Relaxed structures: P42/nmc HfO2(001) on F-43m AlAs(100)

5 cells of HfO2(001) on 4 of AlAs(100), with [120] along [01-1]; the film is strained by +0.6% and +0.6% in the plane and −0.1% along its normal. The learned potential PET-MAD placed the film on the substrate, for up to three pairs of terminations. DFT then relaxed up to 6 Å on each side of the interface, with the rest of the substrate held and the rest of the film rigid, and the same atoms of each slab alone.

The interface (28 Al, 28 As, 35 Hf and 70 O atoms), relaxed in r2SCAN+rVV10:
161
Lattice="0 8.0146 0 -8.0146 0 0 0 0 51.2" pbc="T T F"
As -2.001 3.984 6.609
As -6.008 7.992 6.609
Al -4.533 0.002 8.405
Al -3.483 4.006 8.401
Al -0.526 4.009 8.405
Al -7.49 8.014 8.401
As -8.011 2.005 9.717
As -4.007 2.004 9.72
As -4.003 6.012 9.717
As 0 6.012 9.72
Al -6.011 2.027 11.148
Al -2.003 1.98 11.146
Al -6.01 5.987 11.146
Al -2.004 6.035 11.148
As -6.011 0 12.558
As -2.004 0 12.558
As -6.011 4.007 12.558
As -2.004 4.007 12.558
Al -4.007 0 13.975
Al 0 0 13.975
Al -4.007 4.007 13.975
Al 0 4.007 13.975
As -4.007 2.004 15.391
As 0 2.004 15.391
As -4.007 6.011 15.391
As 0 6.011 15.391
Al -6.011 2.004 16.808
Al -2.004 2.004 16.808
Al -6.011 6.011 16.808
Al -2.004 6.011 16.808
As -6.011 0 18.225
As -2.004 0 18.225
As -6.011 4.007 18.225
As -2.004 4.007 18.225
Al -4.007 0 19.642
Al 0 0 19.642
Al -4.007 4.007 19.642
Al 0 4.007 19.642
As -0.038 1.992 21.041
As -4.049 1.996 21.09
As -7.923 6.025 21.059
As -4.072 6.017 21.062
Al -1.994 6.096 22.311
Al -6.086 1.848 22.496
Al -2.024 2.04 22.489
Al -5.985 5.969 22.638
As -1.904 4.184 23.753
As -1.897 8.005 23.815
As -6.163 3.829 23.877
As -5.859 7.963 24.13
Al -7.988 0.289 25.309
Al -0.094 4.019 25.309
Al -3.645 0.638 25.385
As -3.331 5.116 25.487
Al -4.715 3.06 25.667
As -1.203 2.154 26.34
O -7.648 4.732 26.885
O -7.94 7.375 26.87
O -3.301 0.1 27.106
O -5.83 2.625 27.132
O -4.867 5.58 27.41
Hf -6.588 6.212 27.956
Hf -1.441 0.019 28.107
Hf -3.194 4.795 28.143
Hf -4.537 1.379 28.159
Hf -7.535 3.07 28.202
O -5.589 7.851 28.933
O -3.639 2.995 28.995
O -2.203 6.327 28.966
O -0.478 1.46 29.207
O -6.835 4.712 29.323
O -1.276 3.899 29.519
O -2.98 0.681 29.645
O -7.918 7.044 29.575
O -6.105 2.235 29.68
O -4.33 5.326 29.869
Hf -6.998 0.591 30.639
Hf -2.093 2.338 30.605
Hf -0.518 5.422 30.682
Hf -3.696 7.053 30.682
Hf -5.366 3.858 30.764
O -5.385 7.752 31.618
O -0.603 1.392 31.711
O -3.748 2.941 31.681
O -2.153 6.18 31.682
O -7.001 4.59 31.786
O -6.187 2.169 32.239
O -1.372 3.796 32.176
O -7.769 7.019 32.195
O -3.013 0.493 32.259
O -4.597 5.343 32.307
Hf -4.559 1.415 33.261
Hf -7.765 3.018 33.261
Hf -2.956 4.621 33.261
Hf -6.162 6.224 33.261
Hf -1.353 7.827 33.261
O -0.55 1.413 34.292
O -3.756 3.017 34.292
O -6.962 4.619 34.292
O -2.153 6.222 34.292
O -5.359 7.825 34.292
O -2.954 0.613 34.805
O -6.159 2.216 34.805
O -1.351 3.819 34.805
O -4.556 5.421 34.805
O -7.762 7.024 34.805
Hf -6.962 0.614 35.836
Hf -2.154 2.217 35.836
Hf -5.359 3.82 35.836
Hf -0.551 5.423 35.836
Hf -3.756 7.026 35.836
O -0.552 1.413 36.867
O -3.758 3.016 36.867
O -6.964 4.619 36.867
O -2.155 6.222 36.867
O -5.361 7.825 36.867
O -2.956 0.613 37.38
O -6.162 2.216 37.38
O -1.353 3.819 37.38
O -4.559 5.421 37.38
O -7.765 7.024 37.38
Hf -4.559 1.415 38.41
Hf -7.765 3.018 38.41
Hf -2.956 4.621 38.41
Hf -6.162 6.224 38.41
Hf -1.353 7.827 38.41
O -0.546 1.412 39.413
O -3.752 3.014 39.413
O -6.958 4.617 39.413
O -2.149 6.22 39.413
O -5.355 7.823 39.413
O -2.952 0.609 40.023
O -6.158 2.212 40.023
O -1.349 3.815 40.023
O -4.555 5.418 40.023
O -7.761 7.02 40.023
Hf -6.965 0.615 41.014
Hf -2.156 2.218 41.014
Hf -5.362 3.821 41.014
Hf -0.553 5.424 41.014
Hf -3.759 7.027 41.014
O -0.566 1.389 41.979
O -3.772 2.992 41.979
O -6.977 4.595 41.979
O -2.169 6.198 41.979
O -5.374 7.801 41.979
O -2.973 0.579 42.724
O -6.178 2.182 42.724
O -1.37 3.785 42.724
O -4.575 5.388 42.724
O -7.781 6.991 42.724
Hf -4.574 1.386 43.646
Hf -7.779 2.989 43.646
Hf -2.971 4.592 43.646
Hf -6.176 6.195 43.646
Hf -1.368 7.798 43.646
O -0.571 1.387 44.581
O -3.776 2.99 44.581
O -6.982 4.593 44.581
O -2.173 6.196 44.581
O -5.379 7.798 44.581

The strained slab of P42/nmc HfO2(001) alone (35 Hf and 70 O atoms), relaxed in r2SCAN+rVV10:
105
Lattice="0 8.0146 0 -8.0146 0 0 0 0 30.72" pbc="T T F"
O -3.585 0.907 6.607
O -6.79 2.509 6.608
O -1.98 4.113 6.609
O -5.187 5.716 6.609
O -0.378 7.32 6.608
Hf -2.018 0.124 7.52
Hf -5.223 1.726 7.521
Hf -0.413 3.329 7.522
Hf -3.62 4.932 7.521
Hf -6.826 6.536 7.521
O -5.855 0.039 8.422
O -1.048 1.642 8.422
O -4.253 3.245 8.421
O -7.457 4.848 8.422
O -2.649 6.451 8.422
O -3.274 0.752 9.267
O -6.48 2.355 9.267
O -1.669 3.958 9.268
O -4.874 5.56 9.268
O -0.066 7.163 9.268
Hf -7.066 0.644 10.216
Hf -2.258 2.246 10.215
Hf -5.464 3.849 10.215
Hf -0.655 5.453 10.215
Hf -3.861 7.055 10.215
O -0.669 1.469 11.193
O -3.875 3.072 11.193
O -7.08 4.675 11.193
O -2.271 6.279 11.193
O -5.477 7.881 11.193
O -3.062 0.658 11.807
O -6.269 2.26 11.807
O -1.46 3.863 11.807
O -4.665 5.467 11.807
O -7.871 7.07 11.807
Hf -4.684 1.423 12.808
Hf -7.89 3.026 12.808
Hf -3.081 4.628 12.808
Hf -6.287 6.231 12.808
Hf -1.478 7.834 12.808
O -0.675 1.421 13.839
O -3.881 3.024 13.839
O -7.087 4.627 13.839
O -2.278 6.23 13.839
O -5.484 7.833 13.839
O -3.078 0.62 14.352
O -6.284 2.223 14.352
O -1.475 3.826 14.352
O -4.681 5.429 14.352
O -7.887 7.032 14.352
Hf -7.087 0.622 15.383
Hf -2.278 2.225 15.383
Hf -5.484 3.828 15.383
Hf -0.675 5.431 15.383
Hf -3.881 7.033 15.383
O -0.677 1.421 16.414
O -3.883 3.023 16.414
O -7.088 4.626 16.414
O -2.28 6.229 16.414
O -5.486 7.832 16.414
O -3.081 0.62 16.927
O -6.286 2.223 16.927
O -1.478 3.826 16.927
O -4.684 5.429 16.927
O -7.889 7.032 16.927
Hf -4.684 1.423 17.957
Hf -7.89 3.026 17.957
Hf -3.081 4.628 17.957
Hf -6.287 6.231 17.957
Hf -1.478 7.834 17.957
O -0.671 1.419 18.96
O -3.877 3.022 18.96
O -7.082 4.625 18.96
O -2.274 6.228 18.96
O -5.48 7.831 18.96
O -3.077 0.616 19.57
O -6.283 2.219 19.57
O -1.474 3.822 19.57
O -4.68 5.425 19.57
O -7.886 7.028 19.57
Hf -7.09 0.623 20.561
Hf -2.281 2.225 20.561
Hf -5.487 3.828 20.561
Hf -0.678 5.431 20.561
Hf -3.884 7.034 20.561
O -0.691 1.397 21.526
O -3.896 3 21.526
O -7.102 4.603 21.526
O -2.293 6.206 21.526
O -5.499 7.809 21.526
O -3.097 0.587 22.271
O -6.303 2.19 22.271
O -1.494 3.793 22.271
O -4.7 5.396 22.271
O -7.906 6.998 22.271
Hf -4.698 1.394 23.193
Hf -7.904 2.997 23.193
Hf -3.096 4.6 23.193
Hf -6.301 6.203 23.193
Hf -1.492 7.806 23.193
O -0.695 1.395 24.128
O -3.901 2.997 24.128
O -7.107 4.6 24.128
O -2.298 6.203 24.128
O -5.504 7.806 24.128

The interface (28 Al, 28 As, 35 Hf and 70 O atoms), relaxed in r2SCAN+rVV10:
161
Lattice="0 8.0146 0 -8.0146 0 0 0 0 50.4" pbc="T T F"
As -2.003 0.286 6.764
As -2.002 3.728 6.762
As -6.011 4.293 6.764
As -6.01 7.735 6.762
Al -6.008 2.007 6.94
Al -2.001 6.014 6.94
Al -4.006 4.005 8.233
Al 0 4.005 8.234
Al -8.013 8.013 8.233
Al -4.008 8.012 8.234
As -8 2 9.684
As -4.022 2.002 9.683
As -3.993 6.007 9.684
As -0.015 6.009 9.683
Al -6.011 2.004 11.096
Al -2.004 2.004 11.096
Al -6.011 6.011 11.096
Al -2.004 6.011 11.096
As -6.011 0 12.513
As -2.004 0 12.513
As -6.011 4.007 12.513
As -2.004 4.007 12.513
Al -4.007 0 13.93
Al 0 0 13.93
Al -4.007 4.007 13.93
Al 0 4.007 13.93
As -4.007 2.004 15.347
As 0 2.004 15.347
As -4.007 6.011 15.347
As 0 6.011 15.347
Al -6.011 2.004 16.763
Al -2.004 2.004 16.763
Al -6.011 6.011 16.763
Al -2.004 6.011 16.763
As -6.011 0 18.18
As -2.004 0 18.18
As -6.011 4.007 18.18
As -2.004 4.007 18.18
Al -4.002 4.027 19.62
Al -0.025 4.062 19.599
Al -3.978 7.997 19.594
Al -0.005 7.964 19.601
As -0.159 2.01 20.908
As -4.017 1.984 20.972
As -8.008 6.011 21.125
As -3.888 6.039 21.1
Al -6.178 1.843 22.215
Al -2.035 2.221 22.486
Al -5.904 5.95 22.476
Al -1.959 6.233 22.697
As -5.33 3.618 23.703
As -6.562 7.931 23.815
As -1.578 4.149 23.984
As -2.254 0.408 24.125
Al -4.568 1.092 24.38
Al -7.364 3.829 24.839
O -7.842 2.535 26.034
O -6.849 5.116 26.071
O -4.676 1.018 26.18
O -3.551 3.851 26.248
O -1.774 6.54 26.155
Hf -1.807 3.092 26.645
Hf -3.083 7.835 26.88
Hf -6.473 1.442 27.103
Hf -5.022 4.713 27.12
Hf -0.191 6.128 27.156
O -2.333 1.473 27.784
O -4.315 6.484 27.785
O -7.257 7.768 27.807
O -1.05 4.436 27.987
O -5.845 3.131 28.06
O -1.774 7.09 28.646
O -5.112 0.822 28.738
O -7.977 2.084 28.695
O -6.686 5.478 28.715
O -3.685 4.111 28.785
Hf -1.16 0.783 29.641
Hf -7.58 3.831 29.59
Hf -5.954 7.178 29.62
Hf -4.431 2.444 29.703
Hf -2.716 5.582 29.701
O -7.518 0.028 30.606
O -2.719 1.679 30.575
O -1.064 4.832 30.645
O -4.269 6.508 30.606
O -5.952 3.278 30.731
O -0.336 2.421 31.216
O -1.902 7.276 31.235
O -5.101 0.896 31.275
O -3.491 4.088 31.274
O -6.654 5.765 31.28
Hf -3.531 0.014 32.253
Hf -6.737 1.617 32.253
Hf -1.929 3.22 32.253
Hf -5.134 4.822 32.253
Hf -0.326 6.425 32.253
O -7.537 0.012 33.284
O -2.728 1.615 33.284
O -5.934 3.218 33.284
O -1.125 4.821 33.284
O -4.331 6.424 33.284
O -5.131 0.814 33.797
O -0.323 2.417 33.797
O -3.529 4.02 33.797
O -6.734 5.623 33.797
O -1.926 7.226 33.797
Hf -1.126 0.816 34.828
Hf -4.332 2.418 34.828
Hf -7.537 4.021 34.828
Hf -2.729 5.624 34.828
Hf -5.934 7.227 34.828
O -7.539 0.012 35.859
O -2.73 1.615 35.859
O -5.936 3.217 35.859
O -1.127 4.82 35.859
O -4.333 6.423 35.859
O -5.134 0.814 36.372
O -0.325 2.417 36.372
O -3.531 4.02 36.372
O -6.737 5.623 36.372
O -1.928 7.226 36.372
Hf -3.531 0.014 37.402
Hf -6.737 1.617 37.402
Hf -1.929 3.22 37.402
Hf -5.134 4.822 37.402
Hf -0.326 6.425 37.402
O -7.533 0.01 38.406
O -2.724 1.613 38.406
O -5.93 3.216 38.406
O -1.121 4.819 38.406
O -4.327 6.422 38.406
O -5.13 0.81 39.016
O -0.321 2.413 39.016
O -3.527 4.016 39.016
O -6.733 5.619 39.016
O -1.924 7.222 39.016
Hf -1.128 0.816 40.007
Hf -4.334 2.419 40.007
Hf -7.54 4.022 40.007
Hf -2.731 5.625 40.007
Hf -5.937 7.228 40.007
O -2.744 1.591 40.971
O -5.949 3.194 40.971
O -1.141 4.796 40.971
O -4.346 6.399 40.971
O -7.552 8.002 40.971
O -5.151 0.781 41.717
O -0.342 2.384 41.717
O -3.547 3.986 41.717
O -6.753 5.589 41.717
O -1.945 7.192 41.717
Hf -6.752 1.588 42.639
Hf -1.943 3.191 42.639
Hf -5.149 4.794 42.639
Hf -0.34 6.396 42.639
Hf -3.546 7.999 42.639
O -2.748 1.588 43.574
O -5.954 3.191 43.574
O -1.145 4.794 43.574
O -4.351 6.397 43.574
O -7.557 8 43.574
